Relaxed structures: Im-3m Ta(110) on Pnma Ir2Si(001)

8 cells of Ta(110) on 3 of Ir2Si(001), with [001] along [1-10]; the film is strained by +4.5% and −2.1% in the plane and −1.0% along its normal. The learned potential PET-MAD placed the film on the substrate, for up to three pairs of terminations. DFT then relaxed up to 6 Å on each side of the interface, with the rest of the substrate held and the rest of the film rigid, and the same atoms of each slab alone.

The interface (Ir48Si24Ta40), relaxed in r2SCAN+rVV10:
112
Lattice="3.9764 5.2647 0 -7.9528 5.2647 0 0 0 38.4" pbc="T T F"
Ir 0.998 1.65 6.725
Ir -2.979 6.914 6.725
Ir 0.998 6.914 6.725
Si -2.98 4.06 6.876
Si 0.996 4.06 6.876
Si -2.98 9.325 6.876
Ir -4.966 5.34 7.487
Ir -0.99 5.34 7.487
Ir 2.986 5.34 7.487
Ir -0.993 2.783 8.215
Ir -4.97 8.048 8.215
Ir -0.993 8.048 8.215
Si 0.993 1.564 9.062
Si -2.983 6.829 9.062
Si 0.993 6.829 9.062
Ir -2.981 4.396 9.295
Ir 0.995 4.396 9.295
Ir -2.981 9.66 9.295
Ir -0.994 0.846 10.335
Ir -4.97 6.11 10.335
Ir -0.994 6.11 10.335
Si -4.97 3.698 10.568
Si -0.993 3.698 10.568
Si -4.97 8.963 10.568
Ir -2.981 2.497 11.352
Ir 0.995 2.497 11.352
Ir -2.981 7.762 11.352
Ir -6.959 5.14 12.072
Ir -2.982 5.14 12.072
Ir 0.994 5.14 12.072
Si -0.994 1.083 12.834
Si -4.971 6.348 12.834
Si -0.994 6.348 12.834
Ir -4.971 3.479 13.042
Ir -0.994 3.479 13.042
Ir -4.971 8.743 13.042
Ir 0.994 1.786 14.17
Ir -2.982 7.051 14.17
Ir 0.994 7.051 14.17
Si -2.982 4.181 14.379
Si 0.994 4.181 14.379
Si -2.982 9.446 14.379
Ir -4.971 5.389 15.14
Ir -0.994 5.389 15.14
Ir 2.982 5.389 15.14
Ir -0.997 2.747 15.878
Ir -4.966 8.019 15.883
Ir -1.003 8.019 15.888
Si 0.999 1.574 16.693
Si -2.973 6.81 16.689
Si 0.963 6.838 16.694
Ir -2.978 4.41 16.873
Ir 0.988 4.436 16.865
Ir -2.995 9.702 16.874
Ir -1.043 0.901 18.008
Ir -4.952 6.107 17.998
Ir -0.999 6.092 18.013
Si -4.974 3.712 18.123
Si -0.993 3.702 18.104
Si -4.979 8.996 18.118
Ir 1.027 2.579 19.003
Ir -2.995 7.801 19.008
Ir -3.029 2.591 19.069
Ir -7.001 5.224 19.652
Ir 0.971 5.258 19.991
Ir -2.946 5.333 20.117
Si -0.94 6.636 20.356
Si -0.94 1.052 20.526
Si -5.105 6.421 20.46
Ir -0.991 3.418 20.556
Ir -5.046 3.699 20.587
Ir -4.935 8.827 20.633
Ta -3.062 2.363 22.318
Ta -7.079 5.014 22.398
Ta -1.088 5.076 22.542
Ta -2.262 7.639 22.511
Ta -4.049 4.996 22.613
Ta 1.857 5.039 22.618
Ta -0.103 2.35 22.712
Ta -5.162 7.611 22.822
Ta -2.138 3.696 24.823
Ta -0.114 6.359 24.839
Ta -1.163 1.084 24.912
Ta -5.12 3.665 24.856
Ta 0.849 3.72 24.926
Ta -6.15 6.285 24.933
Ta -3.103 6.335 24.88
Ta -4.1 8.996 24.906
Ta -3.128 2.387 27.167
Ta -0.146 2.387 27.167
Ta -7.104 5.019 27.167
Ta -4.122 5.019 27.167
Ta -1.14 5.019 27.167
Ta 1.842 5.019 27.167
Ta -5.116 7.652 27.167
Ta -2.134 7.652 27.167
Ta -1.14 1.07 29.509
Ta -5.116 3.702 29.509
Ta -2.134 3.702 29.509
Ta 0.848 3.702 29.509
Ta -6.11 6.334 29.509
Ta -3.128 6.334 29.509
Ta -0.146 6.334 29.509
Ta -4.122 8.967 29.509
Ta -3.13 2.384 31.69
Ta -0.147 2.384 31.69
Ta -7.106 5.016 31.69
Ta -4.124 5.016 31.69
Ta -1.141 5.016 31.69
Ta 1.841 5.016 31.69
Ta -5.118 7.648 31.69
Ta -2.136 7.648 31.69

The strained slab of Im-3m Ta(110) alone (Ta40), relaxed in r2SCAN+rVV10:
40
Lattice="3.9764 5.2647 0 -7.9528 5.2647 0 0 0 22.4" pbc="T T F"
Ta -3.171 2.382 6.687
Ta -0.188 2.383 6.687
Ta -7.147 5.015 6.687
Ta -4.165 5.014 6.687
Ta -1.183 5.015 6.687
Ta 1.799 5.014 6.687
Ta -5.159 7.646 6.687
Ta -2.176 7.647 6.687
Ta -1.183 1.066 8.895
Ta -5.159 3.698 8.895
Ta -2.177 3.698 8.895
Ta 0.806 3.698 8.896
Ta -6.153 6.33 8.895
Ta -3.171 6.33 8.895
Ta -0.188 6.33 8.895
Ta -4.165 8.963 8.895
Ta -3.171 2.382 11.2
Ta -0.189 2.382 11.2
Ta -7.147 5.015 11.2
Ta -4.165 5.015 11.2
Ta -1.183 5.015 11.2
Ta 1.8 5.015 11.2
Ta -5.159 7.647 11.2
Ta -2.177 7.647 11.2
Ta -1.183 1.065 13.542
Ta -5.159 3.697 13.542
Ta -2.177 3.697 13.542
Ta 0.805 3.697 13.542
Ta -6.153 6.33 13.542
Ta -3.171 6.33 13.542
Ta -0.189 6.33 13.542
Ta -4.165 8.962 13.542
Ta -3.173 2.379 15.723
Ta -0.19 2.379 15.723
Ta -7.149 5.011 15.723
Ta -4.167 5.011 15.723
Ta -1.184 5.011 15.723
Ta 1.798 5.011 15.723
Ta -5.161 7.644 15.723
Ta -2.178 7.644 15.723
